Relaxed surfaces of Y2Co3Al9 (Cmcm)

Miller indices refer to the conventional cell with roughly a = 12.7 Å, b = 7.5 Å, c = 9.2 Å. A slab's termination, or an adsorbate's site, needn't be the most stable one. Unless it was free, the lattice is the bulk crystal's, which may come from another functional.

A (001) slab (36 Al, 12 Co and 8 Y atoms), relaxed in r2SCAN with the first 28 atoms held:
56
Lattice="7.3339 0 0 -3.5685 6.4072 0 0 0 32.1297" pbc="T T F"
Y 2.372 0.051 12.271
Y -1.11 2.097 12.271
Al 3.256 2.861 12.271
Al 0.915 4.236 12.271
Al 3.29 5.597 12.271
Al 4.866 0.014 13.925
Al -2.356 4.258 13.925
Al 1.251 2.128 14.236
Co 0 0 14.581
Co 3.747 2.108 14.581
Co 0.018 4.299 14.581
Al 2.515 4.279 14.927
Al 6.121 2.149 15.238
Al -1.101 6.393 15.238
Al 0.476 0.81 16.892
Al 2.85 2.171 16.892
Al 0.51 3.546 16.892
Y 4.875 4.31 16.892
Y 1.394 6.356 16.892
Al 6.121 2.149 18.546
Al -1.101 6.393 18.546
Al 2.515 4.279 18.857
Co 0 0 19.202
Co 3.747 2.108 19.202
Co 0.018 4.299 19.202
Al 1.251 2.128 19.548
Al 4.866 0.014 19.859
Al -2.356 4.258 19.859
Y 4.897 4.304 7.517
Y 1.377 6.373 7.517
Al 0.481 0.819 7.629
Al 2.82 2.159 7.732
Al 0.514 3.514 7.732
Al 6.116 2.134 9.313
Al -1.111 6.382 9.313
Al 2.523 4.293 9.605
Co 3.766 2.11 9.995
Co 0.011 4.317 9.995
Co 3.759 6.397 9.976
Al 1.252 2.13 10.286
Al 4.866 0.012 10.584
Al -2.358 4.257 10.584
Al 3.272 2.884 21.498
Al 0.928 4.262 21.498
Al 3.285 5.59 21.516
Y 2.381 0.036 21.564
Y -1.127 2.097 21.564
Al 4.867 0.01 23.428
Al -2.359 4.257 23.428
Al 1.25 2.127 23.575
Co 0.026 0.044 23.692
Co 3.719 2.094 23.712
Co 0.02 4.268 23.712
Al 2.513 4.276 24.048
Al 6.109 2.119 24.518
Al -1.121 6.368 24.518

A (001) slab (72 Al, 24 Co and 16 Y atoms), relaxed in r2SCAN:
112
Lattice="7.4317 0 0 0 12.6456 0 0 0 33.7835" pbc="T T F"
Al 4.741 6.323 7.611
Y 2.525 4.425 7.692
Y 2.525 8.221 7.692
Al 7.027 5.014 7.894
Al 7.027 7.632 7.894
Al 1.258 2.083 9.3
Al 4.952 4.12 9.267
Al 4.952 8.526 9.267
Al 1.258 10.563 9.3
Al 4.962 0 9.651
Al 1.259 6.323 9.815
Co 3.675 2.17 9.988
Co 0.043 4.138 10.014
Co 3.682 6.323 9.951
Co 0.043 8.508 10.014
Co 3.675 10.476 9.988
Co 0.051 0 10.135
Al 2.497 0 10.297
Al 6.131 6.323 10.311
Al 6.198 2.103 10.416
Al 6.198 10.543 10.416
Al 2.495 4.152 10.647
Al 2.495 8.493 10.647
Al 6.426 0 12.293
Al 4.105 1.361 12.268
Y 1.194 1.984 12.27
Y 4.998 4.262 12.253
Al 0.414 4.957 12.287
Al 2.828 6.323 12.273
Al 0.414 7.689 12.287
Y 4.998 8.384 12.253
Y 1.194 10.661 12.27
Al 4.105 11.285 12.268
Al 2.485 4.173 13.907
Al 2.485 8.472 13.907
Al 6.173 2.117 13.96
Al 6.173 10.529 13.96
Al 6.171 6.323 14.233
Al 2.46 0 14.254
Co 7.415 0 14.607
Co 3.703 2.16 14.592
Co 7.421 4.162 14.566
Co 3.715 6.323 14.566
Co 7.421 8.484 14.566
Co 3.703 10.486 14.592
Al 1.248 6.323 14.909
Al 4.944 0 14.965
Al 1.224 2.134 15.242
Al 4.944 4.186 15.232
Al 4.944 8.46 15.232
Al 1.224 10.511 15.242
Al 0.926 0 16.904
Al 3.306 1.359 16.905
Y 6.175 2.02 16.911
Y 2.459 4.303 16.873
Al 7.022 4.964 16.879
Al 4.642 6.323 16.879
Al 7.022 7.682 16.879
Y 2.459 8.343 16.873
Y 6.175 10.626 16.911
Al 3.306 11.287 16.905
Al 4.94 4.189 18.542
Al 4.94 8.457 18.542
Al 1.228 2.137 18.552
Al 1.228 10.509 18.552
Al 1.228 6.323 18.818
Al 4.964 0 18.875
Co 7.431 0 19.217
Co 3.705 2.161 19.217
Co 7.419 4.163 19.192
Co 3.699 6.323 19.177
Co 7.419 8.482 19.192
Co 3.705 10.484 19.217
Al 6.176 6.323 19.53
Al 2.455 0 19.551
Al 2.457 4.206 19.824
Al 2.457 8.44 19.824
Al 6.201 2.15 19.876
Al 6.201 10.496 19.876
Al 6.544 0 21.51
Al 4.13 1.366 21.497
Y 1.282 2.061 21.531
Y 4.91 4.338 21.514
Al 0.389 4.962 21.516
Al 2.71 6.323 21.49
Al 0.389 7.684 21.516
Y 4.91 8.307 21.514
Y 1.282 10.585 21.531
Al 4.13 11.28 21.497
Al 6.211 2.171 23.137
Al 6.211 10.475 23.137
Al 2.482 4.22 23.368
Al 2.482 8.426 23.368
Al 2.416 0 23.473
Al 6.213 6.323 23.487
Co 3.767 6.323 23.648
Co 7.398 0 23.833
Co 3.758 2.185 23.77
Co 7.391 4.153 23.796
Co 7.391 8.493 23.796
Co 3.758 10.461 23.77
Al 4.975 0 23.969
Al 1.246 6.323 24.133
Al 1.237 2.203 24.517
Al 4.974 4.24 24.484
Al 4.974 8.405 24.484
Al 1.237 10.442 24.517
Al 3.311 1.309 25.89
Al 3.311 11.337 25.89
Y 6.241 1.898 26.091
Y 6.241 10.747 26.091
Al 1.025 0 26.173
